Relaxed structures: Pm-3m SrMg(100) on I4/mmm Ba3In2O6(001)

1 cell of SrMg(100) on 1 of Ba3In2O6(001), with [001] along [010]; the film is strained by +0.3% and +0.3% in the plane and −0.6% along its normal. The learned potential PET-MAD placed the film on the substrate, for up to three pairs of terminations. DFT then relaxed up to 6 Å on each side of the interface, with the rest of the substrate held and the rest of the film rigid, and the same atoms of each slab alone.

The interface (9 Ba, 6 In, 3 Mg, 18 O and 3 Sr atoms), relaxed in r2SCAN+rVV10:
39
Lattice="4.1927 0 0 0 4.1927 0 0 0 56" pbc="T T F"
O 2.092 2.101 6.715
Ba 0.002 4.19 7.036
In 2.096 2.098 8.774
O 2.096 0.001 9.174
O 4.192 2.096 9.171
Ba 4.192 4.191 10.982
O 2.096 0 12.796
O 0 2.096 12.796
In 2.096 2.096 13.19
Ba 0 0 14.934
O 2.096 2.096 15.272
O 0 0 17.48
Ba 2.096 2.096 17.818
In 0 0 19.562
O 2.096 0 19.956
O 0 2.096 19.956
Ba 2.096 2.096 21.762
O 2.096 0 23.569
O 0 2.096 23.569
In 0 0 23.963
Ba 2.096 2.096 25.707
O 0 0 26.045
O 2.096 2.096 28.253
Ba 0 0 28.591
In 2.096 2.096 30.335
O 2.096 0 30.729
O 0 2.096 30.729
Ba 0 0 32.46
O 2.097 0 34.412
O 0 2.097 34.412
In 2.097 2.097 34.64
Ba 0 0 36.312
O 2.098 2.096 36.783
Mg 2.098 2.096 38.701
Sr 0.002 4.191 41.003
Mg 2.099 2.095 43.083
Sr 0.003 4.191 45.072
Mg 2.096 2.09 47.132
Sr 4.191 4.189 49.199

The strained slab of Pm-3m SrMg(100) alone (3 Mg and 3 Sr atoms), relaxed in r2SCAN+rVV10:
6
Lattice="4.1927 0 0 0 4.1927 0 0 0 24" pbc="T T F"
Mg 2.096 2.093 6.944
Sr 0 4.189 8.946
Mg 2.099 2.093 10.954
Sr 0.004 4.189 13.012
Mg 2.097 2.088 15.072
Sr 4.192 4.187 17.14

The interface (9 Ba, 6 In, 3 Mg, 18 O and 3 Sr atoms), relaxed in r2SCAN+rVV10:
39
Lattice="4.1927 0 0 0 4.1927 0 0 0 56" pbc="T T F"
O 2.092 2.101 6.649
Ba 0.002 4.19 6.97
In 2.096 2.098 8.708
O 2.096 0.001 9.109
O 4.192 2.096 9.106
Ba 4.192 4.191 10.917
O 2.096 0 12.73
O 0 2.096 12.73
In 2.096 2.096 13.124
Ba 0 0 14.869
O 2.096 2.096 15.207
O 0 0 17.415
Ba 2.096 2.096 17.752
In 0 0 19.497
O 2.096 0 19.891
O 0 2.096 19.891
Ba 2.096 2.096 21.697
O 2.096 0 23.503
O 0 2.096 23.503
In 0 0 23.897
Ba 2.096 2.096 25.641
O 0 0 25.979
O 2.096 2.096 28.187
Ba 0 0 28.525
In 2.096 2.096 30.269
O 2.096 0 30.663
O 0 2.096 30.663
Ba 0 0 32.388
O 2.095 0 34.338
O 4.192 2.096 34.338
In 2.095 2.096 34.59
Ba 4.192 0 36.203
O 2.095 2.094 36.734
Sr 2.095 2.093 39.057
Mg 4.191 4.189 41.176
Sr 2.094 2.091 43.258
Mg 4.19 4.187 45.277
Sr 2.09 2.087 47.358
Mg 4.186 4.183 49.386

The strained slab of Pm-3m SrMg(100) alone (3 Mg and 3 Sr atoms), relaxed in r2SCAN+rVV10:
6
Lattice="4.1927 0 0 0 4.1927 0 0 0 24" pbc="T T F"
Sr 2.091 2.093 6.858
Mg 4.19 4.183 8.923
Sr 2.093 2.09 10.975
Mg 4.19 4.184 13.033
Sr 2.09 2.084 15.114
Mg 4.186 4.18 17.142
